Relaxed structures from a DFT study of these cases:
- (cyclopentadienyl)tris(dimethylamido)hafnium adsorbed on a full inhibitor layer of benzaldehyde (bound by benzaldehyde → C7H5O* + ½ H2; 2.0 per nm²) on bare W(110)
- the reaction HfCp(NMe2)3 → C11H22HfN3* + H* (by C-H scission; HfCp(NMe2)3 = (cyclopentadienyl)tris(dimethylamido)hafnium) at a full inhibitor layer of benzaldehyde (bound by benzaldehyde → C7H5O* + ½ H2; 2.0 per nm²) on bare W(110)
- the reaction [C7H5O]* + HfCp(NMe2)3 → NMe2* + [C7H5O]Hf(C5H5)(NMe2)2* (HfCp(NMe2)3 = (cyclopentadienyl)tris(dimethylamido)hafnium) at a full inhibitor layer of benzaldehyde (bound by benzaldehyde → C7H5O* + ½ H2; 2.0 per nm²) on bare W(110)
- the reaction HfCp(NMe2)3 → Hf(C5H5)(NMe2)2* + NMe2* (HfCp(NMe2)3 = (cyclopentadienyl)tris(dimethylamido)hafnium) at a full inhibitor layer of benzaldehyde (bound by benzaldehyde → C7H5O* + ½ H2; 2.0 per nm²) on bare W(110)
- (cyclopentadienyl)tris(dimethylamido)hafnium adsorbed on a full inhibitor layer of benzaldehyde (bound by benzaldehyde → C7H5O* + ½ H2; 2.0 per nm²), less one molecule per cell, on bare W(110)
- the reaction HfCp(NMe2)3 → C11H22HfN3* + H* (by C-H scission; HfCp(NMe2)3 = (cyclopentadienyl)tris(dimethylamido)hafnium) at a full inhibitor layer of benzaldehyde (bound by benzaldehyde → C7H5O* + ½ H2; 2.0 per nm²), less one molecule per cell, on bare W(110)

They can include metastable forms and reference structures, such as a clean host or a free molecule. Learned potentials proposed many of the starting structures, and made any amorphous part.

A slab (C32H38HfN3O3W84), relaxed in r2SCAN+rVV10 with the first 42 atoms held:
161
Lattice="12.9382 0 0 -5.9863 11.47 0 0 0 30" pbc="T T F"
W 3.862 0.273 6
W 11.586 0.819 6
W 6.373 1.365 6
W 1.159 1.912 6
W 8.883 2.458 6
W 3.669 3.004 6
W -1.545 3.55 6
W 6.179 4.096 6
W 0.965 4.643 6
W 8.69 5.189 6
W 3.476 5.735 6
W -1.738 6.281 6
W 5.986 6.827 6
W 0.772 7.374 6
W 8.497 7.92 6
W 3.283 8.466 6
W -1.931 9.012 6
W 5.793 9.558 6
W 0.579 10.104 6
W -4.635 10.651 6
W 3.09 11.197 6
W 0 0 8.235
W 7.724 0.546 8.235
W 2.51 1.092 8.235
W 10.235 1.639 8.235
W 5.021 2.185 8.235
W -0.193 2.731 8.235
W 7.531 3.277 8.235
W 2.317 3.823 8.235
W 10.042 4.37 8.235
W 4.828 4.916 8.235
W -0.386 5.462 8.235
W 7.338 6.008 8.235
W 2.124 6.554 8.235
W -3.09 7.101 8.235
W 4.635 7.647 8.235
W -0.579 8.193 8.235
W 7.145 8.739 8.235
W 1.931 9.285 8.235
W -3.283 9.832 8.235
W 4.441 10.378 8.235
W -0.772 10.924 8.235
W 11.583 0.812 10.44
W -1.757 6.278 10.414
W 5.809 9.545 10.427
W -4.646 10.637 10.445
W 3.849 0.257 10.456
W 6.368 1.358 10.501
W 1.153 1.921 10.467
W 8.874 2.46 10.461
W 3.689 3.02 10.474
W -1.541 3.566 10.466
W 6.181 4.097 10.469
W 0.981 4.656 10.491
W 8.678 5.187 10.497
W 3.477 5.73 10.475
W 5.99 6.816 10.497
W 0.754 7.371 10.461
W 8.51 7.923 10.461
W 3.286 8.469 10.471
W -1.925 9.015 10.487
W 0.586 10.121 10.481
W 3.1 11.211 10.487
W 2.554 1.085 12.565
W 4.994 2.153 12.58
W -0.176 2.675 12.615
W 7.356 6.007 12.61
W -0.601 8.191 12.597
W 1.865 9.263 12.621
W 4.453 10.365 12.634
W 12.932 0.002 12.681
W 7.746 0.545 12.702
W 10.343 1.707 12.664
W 2.31 3.817 12.746
W 10.055 4.382 12.684
W -0.409 5.486 12.683
W 2.115 6.669 12.704
W -3.104 7.094 12.734
W 4.612 7.631 12.692
W 7.083 8.734 12.712
W -3.332 9.848 12.695
W 7.537 3.252 12.774
W 4.823 4.893 12.773
W -0.805 10.946 12.877
C 3.216 11.076 14.227
C 0.778 4.618 14.273
O 1.979 10.474 14.337
O 0.816 3.233 14.385
C -3.849 7.438 14.636
C -4.411 8.819 14.616
C -4.142 11.265 14.552
C 9.131 0.985 14.708
C 2.04 5.186 14.748
H 2.47 0.664 14.828
C 7.84 1.656 14.824
C 10.267 3.172 14.798
C 8.985 3.851 14.811
C 4.665 6.363 14.82
C 3.478 7.206 14.82
C -3.523 9.957 14.809
C 10.349 1.733 14.863
C 3.221 4.347 14.882
C 2.154 6.625 14.89
C 7.089 8.96 14.876
C 6.555 10.307 14.915
N -0.722 10.961 14.892
C -5.563 11.464 14.863
C 7.765 3.085 14.983
C 4.534 4.932 14.995
H -1.802 3.717 15.148
H -0.019 8.979 15.082
H 7.008 1.064 15.172
H 4.674 1.487 15.238
H 8.969 4.87 15.18
H 5.581 6.787 15.208
H 3.575 8.219 15.199
H 11.197 1.258 15.329
H 3.09 3.34 15.263
H 5.539 10.414 15.283
H 0.136 0.907 15.37
H 1.358 7.151 15.398
H -2.662 9.85 15.444
H 6.636 8.22 15.529
H 6.965 3.508 15.575
H 5.282 4.425 15.589
C -0.322 9.826 15.709
C 4.853 0.556 15.788
O 9.031 6.849 15.827
H -1.005 5.807 16.012
H 3.93 0.299 16.332
H -1.145 9.491 16.361
H 0.527 10.084 16.357
H 5.615 0.747 16.559
C -1.23 5.833 17.071
H 10.477 3.994 17.37
H 7.886 4.627 17.399
H -4.311 10.42 17.355
H 7.713 8.924 17.553
H -0.269 7.721 17.737
C -2.011 4.885 17.785
Hf -3.395 6.933 17.757
H 6.26 5.109 17.892
C -0.853 6.845 17.977
C -4.495 9.581 18.039
C 7.305 5.034 18.234
N -3.263 8.863 18.355
H -2.123 10.635 18.402
N 7.823 6.321 18.648
H -4.966 9.979 18.95
H 7.335 4.293 19.048
C -2.327 9.743 19.012
C -2.098 5.308 19.134
H -1.379 9.243 19.199
C -1.394 6.527 19.251
H 6.045 7.009 19.551
C 7.109 6.853 19.783
H 10.31 4.8 19.925
H -2.724 10.099 19.974
H 7.533 7.811 20.088
H -1.289 7.11 20.153
H 7.153 6.173 20.648

A slab (C25H33HfN3O2W84), relaxed in r2SCAN+rVV10 with the first 42 atoms held:
148
Lattice="12.9382 0 0 -5.9863 11.47 0 0 0 27.5" pbc="T T F"
W 3.862 0.273 6
W 11.586 0.819 6
W 6.373 1.365 6
W 1.159 1.912 6
W 8.883 2.458 6
W 3.669 3.004 6
W -1.545 3.55 6
W 6.179 4.096 6
W 0.965 4.643 6
W 8.69 5.189 6
W 3.476 5.735 6
W -1.738 6.281 6
W 5.986 6.827 6
W 0.772 7.374 6
W 8.497 7.92 6
W 3.283 8.466 6
W -1.931 9.012 6
W 5.793 9.558 6
W 0.579 10.104 6
W -4.635 10.651 6
W 3.09 11.197 6
W 0 0 8.235
W 7.724 0.546 8.235
W 2.51 1.092 8.235
W 10.235 1.639 8.235
W 5.021 2.185 8.235
W -0.193 2.731 8.235
W 7.531 3.277 8.235
W 2.317 3.823 8.235
W 10.042 4.37 8.235
W 4.828 4.916 8.235
W -0.386 5.462 8.235
W 7.338 6.008 8.235
W 2.124 6.554 8.235
W -3.09 7.101 8.235
W 4.635 7.647 8.235
W -0.579 8.193 8.235
W 7.145 8.739 8.235
W 1.931 9.285 8.235
W -3.283 9.832 8.235
W 4.441 10.378 8.235
W -0.772 10.924 8.235
W 0.787 7.377 10.445
W 5.804 9.554 10.45
W 3.856 0.262 10.468
W 11.58 0.809 10.459
W 6.381 1.389 10.474
W 1.148 1.912 10.459
W 8.88 2.454 10.482
W 3.676 3.013 10.489
W -1.543 3.549 10.466
W 6.186 4.099 10.455
W 0.985 4.666 10.468
W 8.681 5.178 10.487
W 3.484 5.753 10.467
W -1.728 6.288 10.486
W 5.985 6.816 10.47
W 8.513 7.93 10.456
W 3.284 8.466 10.489
W -1.92 8.991 10.465
W 0.584 10.101 10.493
W -4.649 10.674 10.453
W 3.098 11.212 10.501
W 5.014 2.203 12.594
W -0.141 2.757 12.578
W 2.306 3.823 12.624
W -0.408 5.47 12.576
W 7.364 6.051 12.585
W 7.143 8.7 12.605
W 1.841 9.249 12.647
W -3.289 9.845 12.616
W -0.817 11.009 12.584
W 0.031 0.003 12.705
W 10.342 1.692 12.691
W 10.032 4.37 12.718
W 4.846 4.928 12.742
W 2.114 6.596 12.737
W -3.137 7.074 12.709
W 4.641 7.67 12.712
W 4.438 10.379 12.693
W 7.732 0.534 12.752
W 2.516 1.149 12.78
W 7.531 3.275 12.772
W -0.594 8.217 12.763
C -2.574 8.385 14.314
C 3.126 11.024 14.284
O 1.869 10.439 14.393
C -4.752 9.677 14.517
C 2.96 4.965 14.55
O -1.225 8.396 14.647
C 9.053 0.943 14.749
C 4.77 6.426 14.748
H 1.338 6.574 14.653
C 3.52 7.234 14.75
H 7.651 8.718 14.735
C -2.623 10.879 14.679
C 10.23 3.115 14.839
C 8.963 3.818 14.85
H 2.421 4.034 14.844
C 4.418 4.99 14.831
C -3.308 9.594 14.758
C -5.519 10.897 14.842
C 1.212 0.654 14.921
C 2.665 0.686 14.93
C 7.777 1.639 14.873
C 10.292 1.675 14.884
H -1.552 10.872 14.936
C 7.723 3.078 14.994
C 2.386 6.285 15.005
H 6.923 1.08 15.239
H -1.837 3.646 15.201
H 8.962 4.834 15.229
H 5.66 6.791 15.247
H 3.51 8.222 15.196
H 11.133 1.179 15.349
H 0.715 1.522 15.346
H 6.53 10.783 15.453
H 3.149 1.425 15.56
H 6.924 3.528 15.569
H 4.847 4.353 15.596
H -1.374 6.02 15.661
H -0.092 4.883 16.1
C -0.824 5.598 16.517
H 1.556 8.971 16.643
H 3.128 9.707 16.94
H -1.62 8.115 17.01
H -1.525 5.015 17.133
Hf 1.822 6.391 17.226
N -0.155 6.631 17.285
C 2.297 9.18 17.431
H 4.141 3.568 17.716
H 1.868 2.56 17.837
C -1.064 7.624 17.815
H 4.309 5.316 17.916
N 2.323 4.612 18.029
N 2.737 7.957 18.087
H 1.821 9.876 18.136
H 0.494 3.611 18.235
C 3.744 4.438 18.261
C 1.559 3.446 18.411
H -0.508 8.383 18.368
H -1.787 7.165 18.504
H 4.635 8.66 18.681
C 3.734 8.191 19.102
H 3.972 4.297 19.327
H 1.691 3.207 19.476
H 4.028 7.252 19.574
H 3.357 8.859 19.889

A slab (C25H33HfN3O2W84), relaxed in r2SCAN+rVV10 with the first 42 atoms held:
148
Lattice="12.9382 0 0 -5.9863 11.47 0 0 0 27.5" pbc="T T F"
W 3.862 0.273 6
W 11.586 0.819 6
W 6.373 1.365 6
W 1.159 1.912 6
W 8.883 2.458 6
W 3.669 3.004 6
W -1.545 3.55 6
W 6.179 4.096 6
W 0.965 4.643 6
W 8.69 5.189 6
W 3.476 5.735 6
W -1.738 6.281 6
W 5.986 6.827 6
W 0.772 7.374 6
W 8.497 7.92 6
W 3.283 8.466 6
W -1.931 9.012 6
W 5.793 9.558 6
W 0.579 10.104 6
W -4.635 10.651 6
W 3.09 11.197 6
W 0 0 8.235
W 7.724 0.546 8.235
W 2.51 1.092 8.235
W 10.235 1.639 8.235
W 5.021 2.185 8.235
W -0.193 2.731 8.235
W 7.531 3.277 8.235
W 2.317 3.823 8.235
W 10.042 4.37 8.235
W 4.828 4.916 8.235
W -0.386 5.462 8.235
W 7.338 6.008 8.235
W 2.124 6.554 8.235
W -3.09 7.101 8.235
W 4.635 7.647 8.235
W -0.579 8.193 8.235
W 7.145 8.739 8.235
W 1.931 9.285 8.235
W -3.283 9.832 8.235
W 4.441 10.378 8.235
W -0.772 10.924 8.235
W 0.787 7.377 10.446
W 5.805 9.554 10.448
W 3.857 0.262 10.468
W 11.58 0.81 10.46
W 6.381 1.388 10.473
W 1.147 1.912 10.459
W 8.88 2.454 10.482
W 3.675 3.012 10.491
W -1.542 3.549 10.468
W 6.187 4.098 10.454
W 0.983 4.667 10.468
W 8.682 5.179 10.488
W 3.483 5.753 10.467
W -1.728 6.288 10.487
W 5.985 6.814 10.47
W 8.514 7.93 10.455
W 3.284 8.466 10.488
W -1.92 8.99 10.465
W 0.584 10.101 10.493
W -4.65 10.675 10.451
W 3.098 11.211 10.501
W 5.018 2.202 12.594
W -0.138 2.759 12.581
W 2.312 3.82 12.623
W -0.408 5.472 12.58
W 7.369 6.049 12.584
W 7.144 8.698 12.601
W 1.84 9.246 12.648
W -3.294 9.845 12.614
W -0.818 11.01 12.585
W 0.03 0.003 12.704
W 10.343 1.691 12.691
W 10.033 4.37 12.719
W 4.848 4.926 12.744
W 2.116 6.596 12.735
W -3.135 7.074 12.715
W 4.64 7.67 12.707
W 4.438 10.377 12.693
W 7.733 0.532 12.753
W 2.518 1.148 12.784
W 7.533 3.273 12.768
W -0.596 8.22 12.759
C -2.58 8.396 14.317
C 3.125 11.018 14.282
O 1.869 10.43 14.396
C -4.763 9.684 14.513
C 2.983 4.95 14.556
H 1.343 6.531 14.645
O -1.23 8.431 14.641
C 9.05 0.937 14.748
C 4.773 6.435 14.74
C 3.512 7.227 14.74
H 7.643 8.724 14.73
C -2.633 10.889 14.676
C 10.225 3.108 14.835
C 8.958 3.812 14.847
H 2.45 4.014 14.844
C 4.441 4.995 14.834
C -3.318 9.604 14.754
C -5.529 10.902 14.841
C 1.2 0.66 14.917
C 2.654 0.695 14.929
C 7.774 1.631 14.874
C 10.29 1.669 14.883
H -1.563 10.883 14.934
C 7.719 3.071 14.992
C 2.395 6.263 15.002
H 6.92 1.072 15.241
H -1.846 3.639 15.203
H 8.957 4.828 15.226
H 5.658 6.81 15.242
H 3.482 8.217 15.178
H 0.701 1.525 15.344
H 11.129 1.176 15.354
H 6.521 10.786 15.455
H 3.136 1.43 15.566
H 6.917 3.522 15.562
H 4.88 4.377 15.609
H -1.113 5.472 15.616
H -0.468 6.997 16.166
C -0.832 6.025 16.528
H 0.513 10.01 16.677
H 2.955 9.867 16.817
H -0.508 3.358 17.001
H -1.748 6.232 17.099
Hf 1.847 6.422 17.209
N 0.172 5.332 17.317
H 2.621 3.802 17.39
H -0.483 8.764 17.438
N 1.587 8.397 17.493
H 3.703 8.428 17.518
C 0.459 9.306 17.518
C 2.849 9.113 17.609
H 4.358 3.789 17.702
C -0.272 4.055 17.818
C 3.393 4.141 18.094
N 3.369 5.588 18.239
H 0.496 3.597 18.443
H -1.182 4.161 18.424
H 0.444 9.887 18.451
H 5.427 5.82 18.644
H 2.941 9.619 18.58
H 3.213 3.629 19.05
C 4.446 6.056 19.081
H 4.387 7.135 19.223
H 4.41 5.586 20.074

A slab (C25H33HfN3O2W84), relaxed in r2SCAN+rVV10 with the first 42 atoms held:
148
Lattice="12.9382 0 0 -5.9863 11.47 0 0 0 27.5" pbc="T T F"
W 3.862 0.273 6
W 11.586 0.819 6
W 6.373 1.365 6
W 1.159 1.912 6
W 8.883 2.458 6
W 3.669 3.004 6
W -1.545 3.55 6
W 6.179 4.096 6
W 0.965 4.643 6
W 8.69 5.189 6
W 3.476 5.735 6
W -1.738 6.281 6
W 5.986 6.827 6
W 0.772 7.374 6
W 8.497 7.92 6
W 3.283 8.466 6
W -1.931 9.012 6
W 5.793 9.558 6
W 0.579 10.104 6
W -4.635 10.651 6
W 3.09 11.197 6
W 0 0 8.235
W 7.724 0.546 8.235
W 2.51 1.092 8.235
W 10.235 1.639 8.235
W 5.021 2.185 8.235
W -0.193 2.731 8.235
W 7.531 3.277 8.235
W 2.317 3.823 8.235
W 10.042 4.37 8.235
W 4.828 4.916 8.235
W -0.386 5.462 8.235
W 7.338 6.008 8.235
W 2.124 6.554 8.235
W -3.09 7.101 8.235
W 4.635 7.647 8.235
W -0.579 8.193 8.235
W 7.145 8.739 8.235
W 1.931 9.285 8.235
W -3.283 9.832 8.235
W 4.441 10.378 8.235
W -0.772 10.924 8.235
W 0.776 7.374 10.431
W 5.811 9.563 10.444
W 3.854 0.258 10.465
W 11.581 0.81 10.465
W 6.381 1.389 10.469
W 1.157 1.922 10.469
W 8.881 2.454 10.479
W 3.674 3.007 10.487
W -1.543 3.547 10.462
W 6.184 4.093 10.454
W 0.978 4.668 10.464
W 8.682 5.176 10.482
W 3.478 5.738 10.467
W -1.729 6.287 10.489
W 5.973 6.811 10.48
W 8.508 7.926 10.456
W 3.28 8.46 10.493
W -1.925 8.989 10.464
W 0.582 10.1 10.491
W -4.65 10.676 10.455
W 3.097 11.209 10.503
W 5.024 2.192 12.575
W -0.137 2.747 12.577
W -0.4 5.453 12.565
W 7.345 6.042 12.593
W 7.162 8.694 12.624
W -3.294 9.84 12.62
W -0.817 11.004 12.576
W 0.042 0.011 12.709
W 7.742 0.535 12.747
W 10.338 1.7 12.69
W 2.329 3.832 12.722
W 10.03 4.375 12.715
W 4.819 4.93 12.734
W 2.131 6.583 12.739
W -3.139 7.072 12.703
W 4.653 7.725 12.698
W 1.836 9.222 12.666
W 4.425 10.397 12.719
W 2.521 1.136 12.791
W 7.527 3.272 12.767
W -0.59 8.202 12.765
H 5.475 9.039 13.751
C -2.56 8.37 14.313
C 3.098 11.048 14.278
C 3.927 6.562 14.406
O 1.862 10.437 14.388
C -4.733 9.661 14.536
O -1.216 8.366 14.645
C 9.025 0.961 14.746
C -2.608 10.87 14.666
C 8.95 3.827 14.839
C 3.382 4.292 14.805
C 2.134 5.076 14.827
C 4.529 5.218 14.809
C 2.468 6.498 14.843
H 7.678 8.709 14.767
C -3.287 9.584 14.758
C -5.504 10.881 14.848
C 1.222 0.639 14.923
C 2.677 0.676 14.925
C 7.751 1.656 14.874
C 10.272 1.686 14.883
C 10.215 3.124 14.851
H -1.535 10.868 14.917
C 7.703 3.094 14.99
H 6.896 1.097 15.237
H -1.859 3.659 15.23
H 8.955 4.843 15.212
H 3.444 3.344 15.325
H 1.239 4.695 15.303
H 7.15 6.284 15.334
H 11.105 1.183 15.354
H 0.726 1.501 15.358
H 1.899 7.269 15.36
H 5.345 5.099 15.517
H 6.547 10.767 15.463
H 3.155 1.391 15.588
H 6.909 3.547 15.57
H 8.278 7.214 16.319
C 7.365 6.603 16.364
Hf 4.257 7.327 16.512
N 6.246 7.327 16.913
H 1.639 10.238 16.861
H 3.85 11.133 16.876
H 7.604 5.706 16.961
H 1.353 8.514 17.029
N 3.389 9.082 17.061
H 5.246 10.079 17.139
C 1.994 9.332 17.367
C 4.197 10.237 17.407
H 4.128 3.85 17.85
H 1.832 4.714 17.798
N 3.582 5.89 17.783
H 1.555 6.461 17.751
H 5.468 4.997 18.043
C 2.203 5.686 18.164
C 6.558 7.875 18.224
H 7.312 8.673 18.164
C 4.418 4.821 18.285
H 1.834 9.459 18.449
H 4.156 10.457 18.486
H 5.664 8.3 18.697
H 6.942 7.098 18.9
H 2.079 5.693 19.256
H 4.336 4.722 19.377
